Relaxed surfaces of MgCs2Se2 (Ibam)

Miller indices refer to the conventional cell with roughly a = 7.7 Å, b = 14.2 Å, c = 6.7 Å. A slab's termination, or an adsorbate's site, needn't be the most stable one. Unless it was free, the lattice is the bulk crystal's, which may come from another functional.

A (010) slab (8 Cs, 4 Mg and 8 Se atoms), relaxed in r2SCAN+rVV10:
20
Lattice="6.7424 0 0 0 7.5777 0 0 0 27.8262" pbc="T T F"
Cs 3.371 1.314 8.192
Cs 0 6.264 8.192
Se 0 2.383 8.94
Se 3.371 5.195 8.94
Mg 1.686 3.789 10.336
Mg 5.057 3.789 10.336
Se 3.371 2.393 11.726
Se 0 5.185 11.726
Cs 0 1.193 12.477
Cs 3.371 6.385 12.477
Cs 3.371 2.596 15.35
Cs 0 4.982 15.35
Se 0 1.396 16.1
Se 3.371 6.181 16.1
Mg 1.686 0 17.49
Mg 5.057 0 17.49
Se 3.371 1.406 18.886
Se 0 6.172 18.886
Cs 0 2.475 19.634
Cs 3.371 5.103 19.634

A (110) slab (8 Cs, 4 Mg and 8 Se atoms), relaxed in r2SCAN+rVV10:
20
Lattice="6.7424 0 0 3.3712 8.1038 0 0 0 29.6698" pbc="T T F"
Cs 6.742 0.761 8.396
Se 3.371 0.629 9.621
Cs 6.742 5.049 10.209
Se 3.371 6.285 10.874
Mg 1.706 0.024 11.513
Mg 5.036 0.024 11.513
Se 6.742 1.921 12.034
Cs 3.371 3.169 12.661
Se 6.742 7.503 13.393
Cs 3.371 7.447 14.78
Cs 6.742 4.2 14.89
Se 3.371 4.144 16.277
Cs 3.371 0.374 17.009
Se 6.742 1.622 17.636
Mg 1.706 3.518 18.157
Mg 5.036 3.518 18.157
Se 6.742 5.362 18.796
Cs 3.371 6.598 19.46
Se 3.371 2.913 20.049
Cs 6.742 2.782 21.274

A (130) slab (12 Cs, 6 Mg and 12 Se atoms), relaxed in r2SCAN+rVV10:
30
Lattice="6.7424 0 0 3.3712 13.4356 0 0 0 30.8516" pbc="T T F"
Cs 6.742 5.966 8.298
Se 3.371 6.138 9.529
Cs 3.371 9.692 10.907
Se 6.742 8.425 11.019
Mg 1.692 6.483 11.467
Mg 5.05 6.483 11.467
Cs 3.371 3.128 11.717
Se 6.742 4.559 11.76
Cs 6.742 11.756 12.367
Se 3.371 6.911 13.394
Se 3.371 12.338 13.493
Cs 6.742 7.53 14.644
Cs 6.742 2.682 14.807
Se 3.371 1.268 14.892
Mg 5.025 12.822 15.426
Mg 8.46 12.822 15.426
Cs 3.371 9.525 16.044
Se 6.742 10.94 15.96
Cs 3.371 4.677 16.207
Se 3.371 13.305 17.359
Se 6.742 5.296 17.457
Cs 3.371 0.451 18.484
Se 3.371 7.648 19.092
Cs 6.742 9.08 19.135
Mg 1.679 5.725 19.384
Mg 5.063 5.725 19.384
Se 3.371 3.782 19.832
Cs 6.742 2.516 19.945
Se 6.742 6.07 21.323
Cs 3.371 6.242 22.554

A (100) slab (12 Cs, 6 Mg and 12 Se atoms), relaxed in r2SCAN+rVV10:
30
Lattice="6.7424 0 0 0 14.3271 0 0 0 29.1491" pbc="T T F"
Cs 0 5.071 8.404
Cs 3.371 9.257 8.404
Se 3.371 5.797 9.401
Se 0 8.53 9.401
Mg 1.686 7.164 10.834
Mg 5.057 7.164 10.834
Cs 0 2.117 12.016
Cs 3.371 12.211 12.016
Se 0 5.732 12.179
Se 3.371 8.596 12.179
Se 3.371 1.392 13.184
Se 0 12.936 13.184
Cs 3.371 4.953 13.325
Cs 0 9.374 13.325
Mg 1.686 0 14.575
Mg 5.057 0 14.575
Cs 0 4.953 15.824
Cs 3.371 9.374 15.824
Se 0 1.392 15.965
Se 3.371 12.936 15.965
Se 3.371 5.732 16.97
Se 0 8.596 16.97
Cs 3.371 2.117 17.133
Cs 0 12.211 17.133
Mg 1.686 7.164 18.315
Mg 5.057 7.164 18.315
Se 0 5.797 19.748
Se 3.371 8.53 19.748
Cs 3.371 5.071 20.745
Cs 0 9.257 20.745
